Relaxed structures from a DFT study of CH2CH2OH adsorbed on Mo(110) precovered with 10.7 F per nm²

They can include metastable forms and reference structures, such as a clean host or a free molecule. Learned potentials proposed many of the starting structures, and made any amorphous part.

A slab (C2F12H5Mo64O), relaxed in rev-vdW-DF2 with the first 32 atoms held:
84
Lattice="10.9074 0 0 -3.6358 10.2836 0 0 0 22.5" pbc="T T F"
Mo 0 0 6
Mo 2.727 0 6
Mo 5.454 0 6
Mo 8.181 0 6
Mo -0.909 2.571 6
Mo 1.818 2.571 6
Mo 4.545 2.571 6
Mo 7.272 2.571 6
Mo -1.818 5.142 6
Mo 0.909 5.142 6
Mo 3.636 5.142 6
Mo 6.363 5.142 6
Mo -2.727 7.713 6
Mo 0 7.713 6
Mo 2.727 7.713 6
Mo 5.454 7.713 6
Mo 0.909 1.285 8.226
Mo 3.636 1.285 8.226
Mo 6.363 1.285 8.226
Mo 9.089 1.285 8.226
Mo 0 3.856 8.226
Mo 2.727 3.856 8.226
Mo 5.454 3.856 8.226
Mo 8.181 3.856 8.226
Mo -0.909 6.427 8.226
Mo 1.818 6.427 8.226
Mo 4.545 6.427 8.226
Mo 7.272 6.427 8.226
Mo -1.818 8.998 8.226
Mo 0.909 8.998 8.226
Mo 3.636 8.998 8.226
Mo 6.363 8.998 8.226
Mo 2.713 0 10.399
Mo 5.442 0.018 10.431
Mo 8.174 0.012 10.43
Mo 10.899 0.015 10.405
Mo -1.803 5.14 10.413
Mo 3.649 5.136 10.411
Mo 7.283 2.547 10.526
Mo -0.893 2.567 10.546
Mo 1.825 2.551 10.522
Mo 4.556 2.558 10.518
Mo 0.95 5.15 10.47
Mo 6.392 5.141 10.469
Mo -2.707 7.698 10.476
Mo 0.016 7.7 10.483
Mo 2.747 7.704 10.474
Mo 5.462 7.706 10.481
Mo 5.387 3.846 12.575
Mo -0.053 3.911 12.633
Mo -0.808 6.379 12.635
Mo 4.629 6.38 12.641
Mo -1.931 9.027 12.553
Mo 0.878 9.026 12.599
Mo 3.528 9.01 12.571
Mo 6.305 8.992 12.574
Mo 0.95 1.127 12.726
Mo 3.748 1.124 12.75
Mo 9.156 1.082 12.72
Mo 2.787 3.917 12.686
Mo 8.246 3.967 12.69
Mo 2.055 6.311 12.69
Mo 7.486 6.286 12.69
Mo 6.377 1.163 12.778
F -0.631 8.208 14.009
F 4.831 8.215 14.033
F 1.338 3.25 14.083
F 6.8 3.269 14.068
F 2.112 8.193 14.107
F 7.574 8.158 14.06
F 0.567 5.925 14.209
F 5.987 5.929 14.242
F 2.308 0.89 14.311
F 7.866 0.983 14.341
F -0.378 1.13 14.326
F 9.521 3.612 14.277
O 4.151 3.729 14.535
C 4.87 1.339 14.764
H 5.941 1.224 15.01
H 4.203 4.571 15.038
H 4.396 0.448 15.202
C 4.342 2.559 15.483
H 3.35 2.38 15.913
H 5.037 2.944 16.243

A slab (C2F12H5Mo64O), relaxed in rev-vdW-DF2 with the first 32 atoms held:
84
Lattice="10.9074 0 0 -3.6358 10.2836 0 0 0 22.5" pbc="T T F"
Mo 0 0 6
Mo 2.727 0 6
Mo 5.454 0 6
Mo 8.181 0 6
Mo -0.909 2.571 6
Mo 1.818 2.571 6
Mo 4.545 2.571 6
Mo 7.272 2.571 6
Mo -1.818 5.142 6
Mo 0.909 5.142 6
Mo 3.636 5.142 6
Mo 6.363 5.142 6
Mo -2.727 7.713 6
Mo 0 7.713 6
Mo 2.727 7.713 6
Mo 5.454 7.713 6
Mo 0.909 1.285 8.226
Mo 3.636 1.285 8.226
Mo 6.363 1.285 8.226
Mo 9.089 1.285 8.226
Mo 0 3.856 8.226
Mo 2.727 3.856 8.226
Mo 5.454 3.856 8.226
Mo 8.181 3.856 8.226
Mo -0.909 6.427 8.226
Mo 1.818 6.427 8.226
Mo 4.545 6.427 8.226
Mo 7.272 6.427 8.226
Mo -1.818 8.998 8.226
Mo 0.909 8.998 8.226
Mo 3.636 8.998 8.226
Mo 6.363 8.998 8.226
Mo 8.165 0.007 10.424
Mo -0.893 2.573 10.445
Mo 4.548 2.574 10.44
Mo 3.618 5.172 10.437
Mo -3.633 10.278 10.413
Mo 2.714 0.005 10.486
Mo 1.849 2.57 10.504
Mo 7.278 2.568 10.488
Mo 0.944 5.132 10.468
Mo 6.386 5.139 10.486
Mo 9.061 5.169 10.454
Mo -0.02 7.698 10.47
Mo 2.715 7.707 10.498
Mo 5.44 7.699 10.463
Mo 8.164 7.704 10.476
Mo 1.805 10.273 10.453
Mo 5.348 3.877 12.506
Mo 6.316 1.265 12.631
Mo 9.149 1.281 12.553
Mo -0.101 3.889 12.551
Mo -0.826 6.432 12.591
Mo 4.645 6.506 12.641
Mo 0.854 9.029 12.643
Mo -1.921 9.067 12.63
Mo 6.307 9.063 12.557
Mo 0.83 1.177 12.714
Mo 3.685 1.249 12.687
Mo 2.886 3.876 12.737
Mo 1.755 6.355 12.703
Mo 3.663 9.095 12.654
Mo 8.365 3.844 12.764
Mo 7.176 6.304 12.811
F -2.092 7.323 14.049
F 3.354 7.448 14.045
F 0.665 2.788 14.14
F 6.203 2.825 14.091
F 0.629 7.404 14.157
F 6.958 0.082 14.287
F 8.794 2.363 14.287
F 3.278 2.513 14.302
F 7.792 4.997 14.348
F 2.229 5.074 14.299
F 0.537 10.243 14.317
F 5.832 6.582 14.448
O 6.361 9.075 14.726
C -2.391 10.264 14.672
H -1.639 9.462 14.855
H 1.746 0.864 15.106
H 6.247 8.179 15.123
C 7.254 9.975 15.462
H 10.313 0.611 15.641
H 7.462 9.493 16.43

A slab (C2F12H5Mo64O), relaxed in rev-vdW-DF2 with the first 32 atoms held:
84
Lattice="10.9074 0 0 -3.6358 10.2836 0 0 0 22.5" pbc="T T F"
Mo 0 0 6
Mo 2.727 0 6
Mo 5.454 0 6
Mo 8.181 0 6
Mo -0.909 2.571 6
Mo 1.818 2.571 6
Mo 4.545 2.571 6
Mo 7.272 2.571 6
Mo -1.818 5.142 6
Mo 0.909 5.142 6
Mo 3.636 5.142 6
Mo 6.363 5.142 6
Mo -2.727 7.713 6
Mo 0 7.713 6
Mo 2.727 7.713 6
Mo 5.454 7.713 6
Mo 0.909 1.285 8.226
Mo 3.636 1.285 8.226
Mo 6.363 1.285 8.226
Mo 9.089 1.285 8.226
Mo 0 3.856 8.226
Mo 2.727 3.856 8.226
Mo 5.454 3.856 8.226
Mo 8.181 3.856 8.226
Mo -0.909 6.427 8.226
Mo 1.818 6.427 8.226
Mo 4.545 6.427 8.226
Mo 7.272 6.427 8.226
Mo -1.818 8.998 8.226
Mo 0.909 8.998 8.226
Mo 3.636 8.998 8.226
Mo 6.363 8.998 8.226
Mo 5.458 0.016 10.448
Mo 3.646 5.137 10.404
Mo -1.817 5.162 10.422
Mo -3.631 10.279 10.402
Mo -0.915 10.274 10.405
Mo 8.192 0.014 10.48
Mo 1.837 2.546 10.484
Mo -0.885 2.566 10.473
Mo 4.556 2.558 10.491
Mo 7.277 2.567 10.5
Mo 6.369 5.145 10.451
Mo 0.937 5.154 10.45
Mo 0.001 7.708 10.506
Mo 2.742 7.719 10.473
Mo 5.47 7.692 10.501
Mo -2.707 7.69 10.556
Mo 0.979 1.233 12.611
Mo -0.088 3.892 12.588
Mo 5.362 3.851 12.551
Mo 8.21 3.893 12.589
Mo 1.946 6.279 12.615
Mo 3.534 8.922 12.631
Mo 0.938 9.037 12.64
Mo -1.863 9.057 12.592
Mo 3.765 1.149 12.718
Mo 9.276 1.117 12.671
Mo 6.338 1.222 12.732
Mo 2.786 3.871 12.653
Mo 4.585 6.413 12.653
Mo 6.352 9.072 12.655
Mo 7.404 6.221 12.781
Mo -0.817 6.258 12.809
F 1.242 3.137 14.047
F 6.774 3.131 14.003
F -0.53 8.298 14.031
F 9.431 3.009 14.079
F 4.912 8.247 14.074
F 7.658 8.486 14.149
F 2.196 0.742 14.245
F 7.846 0.748 14.203
F 5.902 5.947 14.293
F 0.767 6.153 14.319
F 2.2 8.779 14.298
F -2.148 6.125 14.42
O 4.11 3.717 14.538
C 4.803 1.321 14.757
H 5.875 1.192 14.996
H 4.128 4.555 15.049
H 4.326 0.425 15.18
C 4.271 2.537 15.478
H 3.268 2.357 15.884
H 4.949 2.907 16.26

A slab (C2F12H5Mo64O), relaxed in rev-vdW-DF2 with the first 32 atoms held:
84
Lattice="10.9074 0 0 -3.6358 10.2836 0 0 0 22.5" pbc="T T F"
Mo 0 0 6
Mo 2.727 0 6
Mo 5.454 0 6
Mo 8.181 0 6
Mo -0.909 2.571 6
Mo 1.818 2.571 6
Mo 4.545 2.571 6
Mo 7.272 2.571 6
Mo -1.818 5.142 6
Mo 0.909 5.142 6
Mo 3.636 5.142 6
Mo 6.363 5.142 6
Mo -2.727 7.713 6
Mo 0 7.713 6
Mo 2.727 7.713 6
Mo 5.454 7.713 6
Mo 0.909 1.285 8.226
Mo 3.636 1.285 8.226
Mo 6.363 1.285 8.226
Mo 9.089 1.285 8.226
Mo 0 3.856 8.226
Mo 2.727 3.856 8.226
Mo 5.454 3.856 8.226
Mo 8.181 3.856 8.226
Mo -0.909 6.427 8.226
Mo 1.818 6.427 8.226
Mo 4.545 6.427 8.226
Mo 7.272 6.427 8.226
Mo -1.818 8.998 8.226
Mo 0.909 8.998 8.226
Mo 3.636 8.998 8.226
Mo 6.363 8.998 8.226
Mo 0.03 0.005 10.434
Mo 1.811 2.577 10.437
Mo 0.899 5.148 10.447
Mo 6.331 5.149 10.436
Mo 4.555 10.281 10.44
Mo -0.877 2.561 10.496
Mo 4.562 2.55 10.481
Mo 7.278 2.563 10.473
Mo -1.807 5.136 10.49
Mo 3.624 5.136 10.498
Mo -2.717 7.699 10.458
Mo -0.015 7.707 10.463
Mo 2.734 7.695 10.496
Mo 5.454 7.687 10.475
Mo -0.909 10.279 10.463
Mo 1.83 10.276 10.473
Mo 5.497 3.832 12.547
Mo 6.414 9.055 12.532
Mo 9.167 1.201 12.586
Mo 3.66 1.287 12.591
Mo 2.635 3.872 12.591
Mo 8.048 3.859 12.584
Mo -0.923 6.342 12.608
Mo 1.824 6.489 12.59
Mo 3.708 9.023 12.639
Mo 6.412 1.179 12.717
Mo 0.111 3.861 12.732
Mo 7.287 6.32 12.692
Mo 0.91 8.99 12.661
Mo -1.772 9.051 12.678
Mo 0.982 1.179 12.765
Mo 4.692 6.534 12.802
F 9.243 2.865 14.007
F 3.862 2.978 14.042
F 3.037 5.501 14.035
F 6.57 2.897 14.131
F -2.168 7.259 14.07
F 4.792 0.395 14.163
F 7.675 0.366 14.207
F 0.869 2.655 14.311
F -0.309 5.222 14.289
F 1.279 7.702 14.276
F 6.061 6.182 14.398
F 4.099 7.887 14.366
O 6.57 8.97 14.697
C -2.245 10.2 14.706
H -1.501 9.379 14.876
H 1.892 0.775 15.181
H 5.783 8.627 15.175
C 7.386 9.902 15.473
H 10.442 0.541 15.642
H -3.323 9.417 16.443

A slab (C2F12H5Mo64O), relaxed in rev-vdW-DF2 with the first 32 atoms held:
84
Lattice="10.9074 0 0 -3.6358 10.2836 0 0 0 22.5" pbc="T T F"
Mo 0 0 6
Mo 2.727 0 6
Mo 5.454 0 6
Mo 8.181 0 6
Mo -0.909 2.571 6
Mo 1.818 2.571 6
Mo 4.545 2.571 6
Mo 7.272 2.571 6
Mo -1.818 5.142 6
Mo 0.909 5.142 6
Mo 3.636 5.142 6
Mo 6.363 5.142 6
Mo -2.727 7.713 6
Mo 0 7.713 6
Mo 2.727 7.713 6
Mo 5.454 7.713 6
Mo 0.909 1.285 8.226
Mo 3.636 1.285 8.226
Mo 6.363 1.285 8.226
Mo 9.089 1.285 8.226
Mo 0 3.856 8.226
Mo 2.727 3.856 8.226
Mo 5.454 3.856 8.226
Mo 8.181 3.856 8.226
Mo -0.909 6.427 8.226
Mo 1.818 6.427 8.226
Mo 4.545 6.427 8.226
Mo 7.272 6.427 8.226
Mo -1.818 8.998 8.226
Mo 0.909 8.998 8.226
Mo 3.636 8.998 8.226
Mo 6.363 8.998 8.226
Mo 0.017 0.02 10.435
Mo 8.18 0.009 10.404
Mo -1.805 5.146 10.419
Mo 0.908 5.147 10.426
Mo 6.383 5.137 10.434
Mo -0.89 10.279 10.407
Mo 1.825 10.277 10.442
Mo 1.806 2.585 10.49
Mo 4.553 2.55 10.506
Mo 7.292 2.55 10.537
Mo 9.979 2.596 10.538
Mo 3.64 5.13 10.451
Mo -2.729 7.723 10.473
Mo 0.01 7.731 10.463
Mo 2.741 7.694 10.501
Mo 5.476 7.699 10.514
Mo -0.824 6.368 12.521
Mo 1.029 1.167 12.57
Mo 2.616 3.835 12.603
Mo 5.423 3.889 12.611
Mo 1.914 6.415 12.62
Mo 0.723 8.957 12.646
Mo 3.605 9.037 12.604
Mo 6.268 9.043 12.606
Mo 6.513 1.082 12.744
Mo 9.137 1.121 12.718
Mo 3.651 1.269 12.67
Mo -0.027 3.961 12.746
Mo 8.138 4.007 12.722
Mo 7.336 6.314 12.702
Mo -1.795 9.093 12.703
Mo 4.659 6.243 12.752
F 3.957 3.096 14.045
F 7.613 8.17 14.011
F -0.25 1.63 14.148
F 2.153 8.261 14.051
F 4.88 8.428 14.139
F 6.716 3.394 14.164
F 5.062 0.882 14.257
F 1.339 3.905 14.314
F 3.219 5.985 14.26
F 7.906 1.142 14.381
F 9.46 3.911 14.371
F 6.071 6.112 14.358
O -1.173 6.532 14.691
C -0.547 8.883 14.685
H -1.472 9.458 14.937
H -1.18 5.659 15.144
H 0.248 9.541 15.071
C -0.501 7.582 15.459
H 0.54 7.268 15.637
H -1.028 7.656 16.425

A slab (F12Mo64), relaxed in rev-vdW-DF2 with the first 32 atoms held:
76
Lattice="10.9074 0 0 -3.6358 10.2836 0 0 0 22.5" pbc="T T F"
Mo 0 0 6
Mo 2.727 0 6
Mo 5.454 0 6
Mo 8.181 0 6
Mo -0.909 2.571 6
Mo 1.818 2.571 6
Mo 4.545 2.571 6
Mo 7.272 2.571 6
Mo -1.818 5.142 6
Mo 0.909 5.142 6
Mo 3.636 5.142 6
Mo 6.363 5.142 6
Mo -2.727 7.713 6
Mo 0 7.713 6
Mo 2.727 7.713 6
Mo 5.454 7.713 6
Mo 0.909 1.285 8.226
Mo 3.636 1.285 8.226
Mo 6.363 1.285 8.226
Mo 9.089 1.285 8.226
Mo 0 3.856 8.226
Mo 2.727 3.856 8.226
Mo 5.454 3.856 8.226
Mo 8.181 3.856 8.226
Mo -0.909 6.427 8.226
Mo 1.818 6.427 8.226
Mo 4.545 6.427 8.226
Mo 7.272 6.427 8.226
Mo -1.818 8.998 8.226
Mo 0.909 8.998 8.226
Mo 3.636 8.998 8.226
Mo 6.363 8.998 8.226
Mo 8.172 0.004 10.432
Mo 10.902 0.005 10.427
Mo 3.608 5.175 10.449
Mo 0.008 7.703 10.441
Mo -0.898 10.275 10.438
Mo 1.846 2.565 10.484
Mo 4.54 2.569 10.463
Mo 7.288 2.577 10.49
Mo 9.986 2.573 10.455
Mo 0.947 5.111 10.46
Mo 6.403 5.123 10.467
Mo 9.063 5.171 10.461
Mo 2.695 7.731 10.518
Mo 5.455 7.721 10.454
Mo 8.161 7.724 10.482
Mo 1.804 10.281 10.509
Mo 5.35 3.885 12.535
Mo -0.806 6.388 12.523
Mo 4.641 6.418 12.528
Mo 0.944 1.206 12.59
Mo 6.357 1.252 12.605
Mo 9.123 1.262 12.597
Mo -0.12 3.871 12.556
Mo -1.856 9.029 12.55
Mo 6.279 9.053 12.639
Mo 0.827 8.986 12.723
Mo 3.723 9.075 12.688
Mo 3.543 1.252 12.764
Mo 2.882 3.872 12.768
Mo 8.319 3.89 12.777
Mo 1.686 6.404 12.758
Mo 7.154 6.412 12.802
F -1.869 7.43 14.017
F 0.723 2.72 14.091
F 6.17 2.793 14.096
F 3.697 7.448 14.083
F 8.806 2.419 14.288
F 2.235 5.113 14.301
F 7.675 5.106 14.343
F 1.105 7.697 14.324
F 6.522 7.854 14.308
F 3.065 10.241 14.278
F 0.355 10.252 14.334
F 3.352 2.562 14.354
